Relaxed structures from a DFT study of Mg on Ga's site at the As core of the 30° Shockley partial in GaAs (F-43m)

They can include metastable forms and reference structures, such as a clean host or a free molecule. Learned potentials proposed many of the starting structures, and made any amorphous part.

The defect in the dipole's cell (As288Ga287Mg, charge -3), relaxed in r2SCAN:
576
Lattice="21.4436 -19.6645 0.9696 20.3312 19.6645 -0.8532 0 0 16.0337" pbc="T T T"
As 12.49 9.404 -0.366
Ga 28.727 10.234 -0.278
As 17.185 6.118 -0.194
As 24.151 6.124 -0.153
Ga 19.502 6.932 -0.156
Ga 26.456 6.943 -0.203
As 19.484 9.389 -0.164
As 26.428 9.391 -0.203
Ga 14.823 10.211 -0.238
Ga 21.8 10.206 -0.154
As 14.851 12.675 -0.206
Ga 24.213 3.673 -0.102
As 21.804 12.659 -0.114
Ga 17.182 13.485 -0.129
Ga 24.117 13.481 -0.135
As 24.137 15.93 -0.052
Ga 15.166 0.361 0.048
As 17.241 15.941 -0.041
Ga 19.572 16.775 -0.009
As 12.951 -0.531 0.129
Ga 26.857 -2.856 0.233
Ga 13.011 -2.938 0.309
As 31.64 -3.581 0.393
Ga 10.737 -6.296 0.469
Ga 31.622 -6.064 0.493
As 10.764 -3.9 0.497
As 8.396 -7.005 0.611
Ga 6.109 -2.897 0.756
Ga 33.997 -2.804 0.862
As 6.107 -0.438 0.988
Ga 3.883 0.429 1.018
As 41.185 -0.426 1.109
Ga 38.91 0.412 1.165
As 4.219 2.876 1.228
As 34.159 -0.361 1.282
Ga 6.602 3.649 1.313
As 6.642 6.122 1.392
Ga 34.488 3.751 1.51
As 34.527 6.191 1.54
Ga 8.984 6.926 1.558
Ga 11.325 10.251 1.612
As 11.416 2.764 1.652
As 32.187 3 1.677
As 13.68 6.11 1.707
Ga 29.908 7 1.676
As 29.896 9.433 1.7
Ga 13.725 3.639 1.77
As 27.62 6.136 1.793
Ga 16.003 6.931 1.794
As 15.995 9.393 1.779
As 22.961 9.389 1.846
Ga 18.318 10.207 1.837
Ga 25.272 10.208 1.811
As 25.267 12.654 1.848
As 9.558 -0.658 1.901
As 18.43 2.851 1.89
As 25.379 2.858 1.907
Ga 20.735 3.668 1.908
Ga 27.675 3.683 1.85
As 20.678 6.122 1.856
Ga 22.988 6.938 1.852
As 18.334 12.664 1.877
Ga 20.654 13.484 1.901
As 23.22 -0.42 2.043
As 30.04 -0.404 1.953
Ga 18.606 0.401 2.046
Ga 25.516 0.405 2.006
As 20.696 15.938 1.987
Ga 23.012 16.774 1.975
As 16.338 -0.429 2.068
Ga 11.789 0.327 2.06
As 18.723 -16.789 2.215
Ga 21.04 -15.96 2.188
As 21.046 -3.688 2.184
Ga 16.424 -2.88 2.2
Ga 23.355 -2.872 2.187
As 21.108 -13.504 2.257
Ga 16.502 -12.67 2.314
Ga 23.433 -12.689 2.272
As 16.506 -10.223 2.335
As 23.453 -10.23 2.293
Ga 18.815 -9.407 2.291
Ga 25.781 -9.421 2.343
As 18.794 -6.957 2.269
As 25.769 -6.961 2.308
Ga 14.18 -6.186 2.346
Ga 21.103 -6.14 2.255
As 14.154 -3.752 2.3
As 28.05 -3.676 2.282
Ga 30.369 -2.817 2.319
Ga 28.092 -6.133 2.377
Ga 32.167 0.659 2.378
As 30.446 -10.256 2.484
Ga 11.892 -9.467 2.453
As 11.891 -7.046 2.464
As 32.79 -6.933 2.533
Ga 9.584 -3.048 2.463
Ga 7.243 -6.189 2.637
As 7.253 -3.756 2.71
Ga 35.131 -6.15 2.757
As 35.185 -3.691 2.846
Ga 37.541 -2.89 2.944
Ga 7.479 0.331 2.935
As 2.759 -0.427 2.994
Ga 0.501 0.419 3.046
As 37.777 -0.436 3.158
Ga 35.499 0.368 3.252
As 7.806 2.784 3.307
As 35.612 2.857 3.466
Ga 10.191 3.549 3.605
As 10.164 6.053 3.582
Ga 33.381 6.997 3.569
As 12.491 9.4 3.641
Ga 31.082 3.854 3.693
As 31.051 6.267 3.685
Ga 12.487 6.918 3.686
Ga 28.739 10.235 3.726
As 14.935 2.842 3.82
As 28.839 2.867 3.843
As 17.19 6.123 3.815
Ga 26.462 6.955 3.803
As 19.488 9.392 3.843
As 26.434 9.402 3.804
Ga 14.822 10.215 3.772
As 14.843 12.681 3.805
As 21.913 2.853 3.926
Ga 17.245 3.665 3.875
Ga 24.212 3.673 3.905
As 24.157 6.127 3.854
Ga 19.506 6.936 3.853
Ga 21.805 10.211 3.854
As 21.814 12.665 3.892
Ga 17.176 13.486 3.885
Ga 24.128 13.491 3.868
As 24.168 15.94 3.942
Ga 15.132 0.389 4.03
Ga 22.059 0.401 4.04
Ga 28.911 0.386 3.978
As 17.228 15.943 3.981
Ga 19.559 16.774 4.009
As 12.863 -0.447 4.128
As 19.772 -0.419 4.061
As 26.628 -0.418 4.053
As 22.177 -16.785 4.186
Ga 17.576 -15.965 4.238
Ga 24.519 -15.962 4.208
As 17.585 -3.694 4.213
As 24.533 -3.692 4.216
Ga 19.88 -2.871 4.18
Ga 26.846 -2.862 4.25
As 17.641 -13.507 4.303
As 24.587 -13.503 4.28
Ga 19.954 -12.687 4.271
As 19.969 -10.23 4.293
Ga 22.286 -9.414 4.293
As 15.337 -6.976 4.347
As 22.269 -6.959 4.269
Ga 17.635 -6.143 4.277
Ga 24.588 -6.147 4.295
Ga 12.963 -2.901 4.267
Ga 26.931 -12.711 4.357
As 13.051 -10.237 4.448
As 26.955 -10.239 4.361
Ga 15.355 -9.417 4.356
As 29.296 -6.932 4.408
As 31.655 -3.581 4.399
Ga 29.286 -9.41 4.462
Ga 10.723 -6.208 4.459
Ga 31.626 -6.066 4.498
As 10.703 -3.786 4.478
As 8.403 -6.993 4.615
Ga 6.148 -2.871 4.75
Ga 34.035 -2.844 4.857
As 6.263 -0.424 4.94
Ga 32.25 0.654 4.862
Ga 3.998 0.403 4.964
As 41.134 -0.426 5.155
Ga 38.854 0.412 5.218
As 4.243 2.862 5.224
As 34.37 -0.43 5.282
Ga 6.63 3.611 5.318
As 6.655 6.097 5.39
Ga 34.508 3.757 5.491
As 32.225 2.979 5.642
As 34.536 6.195 5.551
Ga 8.995 6.906 5.554
Ga 11.325 10.249 5.618
As 9.437 -0.585 5.705
As 11.417 2.776 5.689
As 13.684 6.116 5.719
Ga 29.904 7.02 5.715
As 29.894 9.453 5.723
Ga 13.722 3.646 5.791
Ga 27.667 3.692 5.829
As 27.618 6.147 5.802
Ga 16.006 6.935 5.803
As 15.999 9.396 5.786
Ga 18.323 10.209 5.845
Ga 25.276 10.217 5.819
As 30.239 -0.347 5.948
As 18.434 2.855 5.904
As 25.374 2.861 5.917
Ga 20.741 3.669 5.92
As 20.681 6.124 5.864
Ga 22.991 6.942 5.858
As 22.965 9.394 5.853
As 18.343 12.665 5.882
As 25.275 12.664 5.855
Ga 20.664 13.488 5.905
Ga 18.585 0.403 6.04
Ga 25.485 0.407 6.044
As 20.717 15.942 5.987
Ga 23.039 16.779 5.97
As 16.301 -0.42 6.056
As 23.202 -0.422 6.069
Ga 11.616 0.32 6.093
As 18.711 -16.789 6.229
Ga 21.032 -15.961 6.201
As 21.046 -3.69 6.2
Ga 16.404 -2.871 6.202
Ga 23.352 -2.873 6.201
As 21.104 -13.504 6.269
Ga 16.509 -12.669 6.324
Ga 23.429 -12.685 6.282
As 23.454 -10.226 6.302
Ga 18.817 -9.407 6.304
Ga 25.783 -9.414 6.348
As 18.794 -6.957 6.285
As 25.778 -6.952 6.314
Ga 14.162 -6.147 6.343
Ga 21.103 -6.142 6.267
As 14.117 -3.702 6.283
As 28.073 -3.654 6.286
Ga 30.398 -2.78 6.317
As 16.511 -10.225 6.351
Ga 28.103 -6.116 6.381
As 30.45 -10.27 6.485
Ga 11.882 -9.425 6.461
As 11.869 -6.993 6.46
As 32.787 -6.934 6.542
Ga 9.55 -2.863 6.481
Ga 7.249 -6.164 6.641
As 7.262 -3.734 6.718
Ga 35.126 -6.149 6.776
As 35.17 -3.689 6.881
Ga 37.522 -2.879 6.966
As 2.836 -0.421 6.959
Ga 7.623 0.318 7.026
Ga 0.565 0.415 7.027
As 37.694 -0.419 7.216
Ga 35.404 0.446 7.342
As 7.812 2.796 7.342
As 35.597 2.903 7.486
Ga 10.182 3.575 7.627
As 10.166 6.073 7.594
Ga 33.373 7.003 7.575
As 12.496 9.408 7.649
Ga 31.083 3.738 7.678
As 31.07 6.189 7.682
Ga 12.49 6.929 7.696
Ga 28.732 10.262 7.735
As 14.933 2.849 7.834
As 28.811 2.891 7.84
As 17.191 6.128 7.825
Ga 26.459 6.955 7.814
As 26.435 9.406 7.813
Ga 14.828 10.215 7.779
As 14.855 12.678 7.811
Ga 28.997 0.447 7.912
As 21.913 2.854 7.938
Ga 17.242 3.669 7.887
Ga 24.215 3.678 7.916
As 24.154 6.131 7.864
Ga 19.508 6.94 7.861
As 19.491 9.396 7.852
Ga 21.808 10.215 7.862
As 21.818 12.669 7.9
Ga 17.187 13.488 7.888
Ga 24.133 13.498 7.874
As 26.699 -0.406 8.031
Ga 15.111 0.394 8.035
As 17.25 15.943 7.977
As 24.171 15.948 7.953
Ga 19.584 16.775 8.009
As 12.841 -0.428 8.099
As 19.742 -0.418 8.066
Ga 22.033 0.401 8.053
As 22.193 -16.786 8.185
Ga 24.534 -15.966 8.199
As 17.564 -3.688 8.218
As 24.544 -3.685 8.223
Ga 19.864 -2.87 8.187
Ga 17.579 -15.961 8.255
As 17.643 -13.504 8.316
As 24.594 -13.506 8.28
Ga 19.956 -12.685 8.282
Ga 26.936 -12.712 8.347
As 19.974 -10.229 8.303
Ga 22.291 -9.412 8.303
As 15.318 -6.962 8.344
As 22.276 -6.957 8.278
Ga 17.621 -6.138 8.284
Ga 24.595 -6.142 8.302
Ga 12.943 -2.875 8.28
Ga 26.859 -2.854 8.251
As 26.956 -10.239 8.36
Ga 15.343 -9.407 8.359
As 29.293 -6.93 8.411
As 31.64 -3.581 8.409
As 13.033 -10.216 8.458
Ga 29.285 -9.406 8.456
Ga 10.711 -6.155 8.467
Ga 31.622 -6.064 8.507
As 10.674 -3.732 8.476
As 8.401 -6.972 8.622
Ga 6.152 -2.866 8.76
Ga 33.996 -2.805 8.88
As 6.269 -0.412 8.96
Ga 4.004 0.411 8.972
As 41.204 -0.427 9.142
Ga 38.924 0.41 9.193
As 4.242 2.872 9.229
As 34.156 -0.363 9.303
Ga 6.617 3.652 9.315
As 6.65 6.129 9.394
Ga 34.488 3.751 9.527
Ga 8.986 6.948 9.548
As 34.529 6.192 9.557
Ga 11.329 10.259 9.625
As 11.409 2.79 9.699
As 32.187 3 9.694
As 13.684 6.124 9.727
Ga 29.91 7.016 9.691
As 29.893 9.454 9.714
As 9.449 -0.549 9.816
Ga 13.714 3.653 9.802
As 27.623 6.146 9.809
Ga 16.007 6.939 9.814
As 16 9.401 9.797
Ga 25.275 10.219 9.827
As 18.427 2.856 9.915
As 25.381 2.861 9.924
Ga 20.734 3.67 9.929
Ga 27.676 3.69 9.867
As 20.679 6.125 9.874
Ga 22.989 6.943 9.869
As 22.965 9.395 9.862
Ga 18.325 10.214 9.854
As 18.344 12.672 9.894
As 25.273 12.665 9.863
Ga 20.667 13.493 9.915
As 30.04 -0.404 9.97
Ga 25.517 0.408 10.023
As 20.721 15.947 10.002
Ga 23.047 16.783 9.983
As 16.279 -0.415 10.068
As 23.221 -0.419 10.06
Ga 11.65 0.329 10.105
Ga 18.565 0.402 10.051
As 18.73 -16.791 10.233
Ga 21.047 -15.963 10.202
As 21.046 -3.687 10.201
Ga 16.386 -2.865 10.212
Ga 23.354 -2.871 10.204
As 21.113 -13.506 10.275
Ga 16.503 -12.667 10.332
Ga 23.438 -12.691 10.287
As 23.456 -10.232 10.309
Ga 18.816 -9.405 10.308
As 18.793 -6.955 10.286
As 25.772 -6.961 10.322
Ga 14.152 -6.14 10.35
Ga 21.103 -6.139 10.271
As 14.099 -3.702 10.289
As 28.051 -3.676 10.298
Ga 30.37 -2.818 10.335
As 16.507 -10.22 10.351
Ga 25.783 -9.421 10.353
Ga 28.094 -6.134 10.391
Ga 32.165 0.661 10.395
As 30.447 -10.24 10.486
Ga 11.868 -9.384 10.474
As 11.84 -6.938 10.487
As 32.793 -6.927 10.548
Ga 9.541 -2.839 10.507
Ga 7.247 -6.168 10.651
As 7.267 -3.739 10.724
Ga 35.134 -6.146 10.773
As 35.188 -3.689 10.862
Ga 37.546 -2.89 10.96
As 2.866 -0.417 10.989
Ga 7.591 0.389 10.994
Ga 0.577 0.413 11.056
As 37.779 -0.437 11.176
Ga 35.5 0.367 11.269
As 7.792 2.849 11.338
As 35.616 2.855 11.48
Ga 10.162 3.651 11.603
As 10.153 6.125 11.579
Ga 33.377 7.011 11.573
Ga 31.082 3.857 11.707
As 31.05 6.271 11.698
Ga 12.49 6.94 11.702
As 12.496 9.418 11.658
Ga 28.742 10.245 11.744
As 14.919 2.843 11.843
As 17.187 6.125 11.834
Ga 26.463 6.959 11.819
As 26.436 9.408 11.82
Ga 14.827 10.225 11.788
As 14.849 12.689 11.821
As 21.912 2.853 11.943
As 28.84 2.868 11.858
Ga 17.229 3.665 11.898
Ga 24.212 3.674 11.922
As 24.158 6.129 11.871
Ga 19.504 6.937 11.87
As 19.489 9.394 11.86
Ga 21.806 10.214 11.87
As 21.818 12.669 11.909
Ga 17.182 13.492 11.9
Ga 24.134 13.495 11.885
Ga 15.069 0.381 12.048
Ga 22.046 0.4 12.049
Ga 28.911 0.387 11.993
As 17.237 15.947 11.996
As 24.177 15.949 11.968
Ga 19.571 16.777 12.02
As 12.806 -0.427 12.125
As 19.754 -0.417 12.062
As 26.629 -0.419 12.069
As 22.193 -16.787 12.198
Ga 24.533 -15.967 12.207
As 17.57 -3.688 12.216
As 24.534 -3.694 12.232
Ga 19.867 -2.869 12.19
Ga 17.58 -15.966 12.253
As 17.645 -13.508 12.317
As 24.596 -13.506 12.292
Ga 19.958 -12.688 12.285
As 19.973 -10.231 12.308
Ga 22.29 -9.415 12.309
As 15.325 -6.96 12.342
As 22.271 -6.96 12.284
Ga 17.626 -6.136 12.286
Ga 24.59 -6.149 12.31
Ga 26.848 -2.864 12.266
Ga 12.943 -2.846 12.288
Ga 26.935 -12.7 12.358
As 13.044 -10.218 12.441
As 26.956 -10.231 12.372
Ga 15.35 -9.402 12.362
As 29.298 -6.93 12.423
As 31.656 -3.58 12.415
Ga 29.289 -9.407 12.473
Ga 10.681 -6.091 12.516
Ga 31.628 -6.064 12.514
As 8.396 -6.979 12.635
As 10.635 -3.631 12.556
Ga 6.17 -2.896 12.769
Ga 34.036 -2.843 12.872
Ga 32.248 0.656 12.877
As 6.353 -0.436 12.957
Ga 4.063 0.412 13.001
As 41.161 -0.423 13.151
Ga 38.873 0.413 13.224
As 4.246 2.874 13.241
As 34.366 -0.429 13.296
Ga 6.606 3.674 13.325
As 6.648 6.14 13.407
Ga 34.509 3.757 13.499
As 11.337 2.861 13.638
As 34.536 6.196 13.552
Ga 8.992 6.932 13.572
Ga 11.327 10.257 13.637
As 32.225 2.981 13.656
As 13.68 6.122 13.735
Ga 29.903 7.016 13.73
As 29.893 9.448 13.737
Ga 13.666 3.65 13.79
Ga 27.667 3.69 13.844
As 27.617 6.144 13.817
Ga 16.002 6.938 13.821
As 15.998 9.399 13.803
Ga 25.268 10.203 13.837
As 18.429 2.85 13.918
As 25.373 2.858 13.932
Ga 20.735 3.666 13.936
As 20.677 6.12 13.881
Ga 22.987 6.936 13.874
As 22.959 9.387 13.871
Ga 18.323 10.209 13.861
As 25.257 12.647 13.879
As 18.343 12.666 13.899
Ga 20.664 13.488 13.922
As 30.238 -0.347 13.964
Ga 18.577 0.397 14.049
As 20.714 15.943 14.005
Ga 23.035 16.781 13.991
As 16.297 -0.424 14.06
As 23.196 -0.424 14.077
Ga 25.481 0.405 14.056
As 18.719 -16.788 14.243
Ga 21.041 -15.963 14.212
As 21.042 -3.689 14.208
Ga 16.4 -2.873 14.214
Ga 23.349 -2.875 14.213
Mg 11.547 0.367 14.211
As 21.109 -13.505 14.283
Ga 16.508 -12.666 14.333
Ga 23.435 -12.687 14.295
As 23.457 -10.227 14.318
Ga 18.817 -9.405 14.315
As 18.792 -6.955 14.292
As 25.779 -6.952 14.332
Ga 21.101 -6.141 14.279
As 14.115 -3.709 14.286
As 28.074 -3.656 14.303
Ga 30.398 -2.78 14.334
As 16.509 -10.22 14.356
Ga 25.785 -9.415 14.365
Ga 14.165 -6.149 14.352
Ga 28.105 -6.12 14.399
As 30.449 -10.252 14.506
Ga 11.881 -9.432 14.458
As 11.871 -7 14.451
As 32.788 -6.929 14.56
Ga 7.232 -6.205 14.666
Ga 9.512 -2.965 14.698
Ga 35.128 -6.146 14.792
As 7.222 -3.778 14.761
As 35.171 -3.686 14.897
Ga 37.523 -2.877 14.978
As 2.846 -0.418 14.973
Ga 0.568 0.415 15.034
Ga 7.309 0.373 15.09
As 37.695 -0.416 15.218
As 7.747 2.82 15.344
As 9.463 -0.619 15.434
Ga 35.405 0.449 15.351
As 35.596 2.907 15.499
Ga 10.151 3.59 15.602
As 10.145 6.083 15.623
Ga 33.378 6.987 15.579
Ga 31.082 3.734 15.694
As 31.07 6.183 15.697
Ga 12.48 6.922 15.712
As 14.916 2.82 15.831
Ga 28.994 0.444 15.928
As 28.81 2.888 15.856
Ga 17.224 3.657 15.896
As 26.696 -0.408 16.046
As 21.913 2.85 15.952
As 19.747 -0.42 16.076
Ga 22.035 0.397 16.065
As 22.189 -16.786 16.205
Ga 24.527 -15.965 16.22
As 17.573 -3.694 16.225
As 24.541 -3.687 16.238
Ga 19.869 -2.871 16.2
Ga 17.579 -15.958 16.267
As 17.641 -13.501 16.328
As 24.593 -13.505 16.299
Ga 19.955 -12.684 16.295
As 19.972 -10.228 16.317
Ga 22.29 -9.412 16.318
As 22.274 -6.956 16.292
Ga 17.626 -6.143 16.296
Ga 24.594 -6.143 16.318
Ga 26.933 -12.704 16.375
As 26.955 -10.234 16.385
Ga 15.347 -9.416 16.37
As 15.326 -6.972 16.352
As 29.293 -6.932 16.434
As 13.04 -10.238 16.45
Ga 29.286 -9.409 16.485
